Relaxed point defects in LaRu4Ge6 (I-42m)

Each is one defect in a periodic cell, named by the atoms that it adds and removes. Nearby atoms may have rearranged, and its site needn't be the most stable one. Unless it was free, the lattice is the bulk crystal's, which may come from another functional.

One La vacancy (Ge30La4Ru20), relaxed in r2SCAN:
54
Lattice="-6.5548 6.5548 0 6.5548 0 -9.0915 -3.2774 -3.2774 -13.6372" pbc="T T T"
Ru 1.078 -1.082 -21.935
Ru -1.082 1.078 -21.935
Ge 2.183 -2.169 -20.153
Ge -2.169 2.183 -20.153
Ru -4.373 2.182 -18.982
Ge 0.003 -3.27 -18.187
Ge -3.27 0.003 -18.187
La -0.009 -0.009 -18.185
Ru 2.166 -2.156 -17.398
Ru -2.156 2.166 -17.398
Ge -4.463 2.091 -16.393
Ge -2.089 4.466 -16.368
Ge -2.185 -2.185 -16.231
Ge 1.185 -1.203 -15.443
Ge -1.203 1.185 -15.443
Ru -1.101 -1.101 -14.439
Ru -5.417 1.138 -14.447
Ru 1.096 1.096 -14.439
Ge -3.287 -0.128 -13.651
Ge -6.683 3.268 -13.651
Ge 3.277 -0.012 -13.631
La -3.298 3.256 -13.593
Ge -0.012 3.277 -13.631
Ru 1.13 -1.145 -12.847
Ru -1.145 1.13 -12.847
Ge -1.22 -1.22 -11.88
Ge 1.186 1.186 -11.883
Ge -5.363 1.192 -11.831
Ge -1.091 5.464 -11.676
Ge -2.073 2.085 -10.865
Ge -4.47 4.482 -10.865
Ru -2.164 -2.164 -9.889
Ru 2.135 2.135 -9.905
Ru -4.392 2.162 -9.877
Ru -2.174 4.381 -9.885
Ge -3.271 0 -9.084
La 0.027 0.027 -9.128
Ge 3.402 0.004 -9.098
Ge -6.555 3.283 -9.084
Ge 0.004 3.402 -9.098
Ru -2.154 2.161 -8.285
Ru -4.394 4.401 -8.285
Ge -4.468 2.087 -7.298
Ge 2.079 2.079 -7.29
Ge -2.054 4.501 -7.319
Ge -1.193 1.185 -6.35
Ge -5.37 5.362 -6.35
Ru -1.119 -1.119 -5.334
Ru 1.109 1.109 -5.338
La -3.275 3.279 -4.554
Ru -1.118 1.115 -3.757
Ru -5.44 5.437 -3.757
Ge -2.079 2.073 -1.775
Ge -4.481 4.476 -1.775

One Ru vacancy (Ge30La5Ru19), relaxed in r2SCAN:
54
Lattice="-6.5548 6.5548 0 6.5548 0 -9.0915 -3.2774 -3.2774 -13.6372" pbc="T T T"
Ru 1.143 -1.128 -21.925
Ru -1.128 1.143 -21.925
Ge 2.09 -2.155 -19.976
Ge -2.155 2.09 -19.976
Ru -4.423 2.131 -18.973
La -0.044 -0.044 -18.271
Ru 2.285 -2.11 -17.46
Ru -2.11 2.285 -17.46
Ge -2.068 -2.068 -16.426
Ge -4.424 2.131 -16.392
Ge -2.118 4.437 -16.292
Ge 1.233 -1.187 -15.469
Ge -1.187 1.233 -15.469
Ru -1.069 -1.069 -14.507
Ru -5.434 1.121 -14.431
Ru 1.114 1.114 -14.421
Ge -3.263 -0.002 -13.674
Ge -6.556 3.292 -13.674
Ge 3.275 0.002 -13.639
Ge 0.002 3.275 -13.639
La -3.295 3.26 -13.541
Ru 1.085 -1.109 -12.845
Ru -1.109 1.085 -12.845
Ge -1.294 -1.294 -11.944
Ge -5.364 1.191 -11.854
Ge -1.208 5.347 -11.852
Ge 1.197 1.197 -11.848
Ge -2.055 2.052 -10.875
Ge -4.503 4.499 -10.875
Ru -4.372 2.183 -9.911
Ru 2.157 2.157 -9.866
Ru -2.192 4.363 -9.889
La -0.039 -0.039 -9.153
Ge 3.276 -0.002 -9.085
Ge -0.002 3.276 -9.085
Ge -3.434 0.088 -8.931
Ge -6.467 3.121 -8.931
Ru -2.151 2.124 -8.315
Ru -4.43 4.404 -8.315
Ge -4.436 2.119 -7.259
Ge 2.072 2.072 -7.332
Ge -2.109 4.446 -7.31
Ge -1.172 1.189 -6.34
Ge -5.366 5.383 -6.34
Ru -1.114 -1.114 -5.334
Ru 1.119 1.119 -5.343
Ge -0.016 3.285 -4.558
Ge -3.27 6.538 -4.558
La -3.275 3.28 -4.494
Ru -1.108 1.115 -3.747
Ru -5.44 5.447 -3.747
Ge -2.086 2.075 -1.777
Ge -4.48 4.469 -1.777
La -0.011 -0.011 -0.07

One Ge vacancy (Ge29La5Ru20), relaxed in r2SCAN:
54
Lattice="-6.5548 6.5548 0 6.5548 0 -9.0915 -3.2774 -3.2774 -13.6372" pbc="T T T"
Ru 0.989 -1.117 -21.894
Ru -1.136 1.12 -21.907
Ge 2.017 -2.088 -19.95
Ge -2.097 2.078 -19.947
Ru -4.398 2.157 -18.959
Ge -3.277 0 -18.161
La 0.001 0.018 -18.184
Ru 2.186 -2.165 -17.383
Ru -2.186 2.173 -17.359
Ge -2.019 -2.093 -16.395
Ge -4.532 2.088 -16.381
Ge -2.067 4.474 -16.387
Ge 1.254 -1.178 -15.426
Ge -1.284 1.153 -15.371
Ru -1.003 -1.106 -14.454
Ru -5.559 1.112 -14.445
Ru 1.13 1.119 -14.445
Ge -0.021 3.301 -13.654
La -3.279 -3.221 -13.606
Ge 3.289 -0.019 -13.624
La -3.28 3.21 -13.628
Ge -6.562 3.28 -13.581
Ru 1.138 -1.125 -12.838
Ru -0.992 1.12 -12.817
Ge -1.291 -1.145 -11.912
Ge -5.269 1.143 -11.898
Ge 1.262 1.18 -11.863
Ge -1.199 5.365 -11.836
Ge -2.02 2.094 -10.87
Ge -4.451 4.473 -10.884
Ru -2.175 -2.154 -9.909
Ru -4.372 2.158 -9.914
Ru 2.159 2.162 -9.893
Ru -2.152 4.398 -9.873
Ge -3.278 0.002 -9.09
La -0.006 -0.001 -9.129
Ge 3.296 -0.019 -9.108
Ge -6.562 3.277 -9.105
Ge 0.003 3.301 -9.08
Ru -2.168 2.162 -8.295
Ru -4.399 4.396 -8.314
Ge -4.472 2.094 -7.315
Ge 2.016 2.093 -7.295
Ge -2.088 4.467 -7.288
Ge -1.217 1.188 -6.328
Ge -5.358 5.359 -6.346
Ru -1.11 -1.108 -5.332
Ru 1.085 1.11 -5.336
Ge 3.272 0.001 -4.54
La -3.273 3.263 -4.518
Ru -5.442 5.439 -3.753
Ru -1.097 1.117 -3.708
Ge -4.528 4.469 -1.776
Ge -1.944 2.147 -1.707
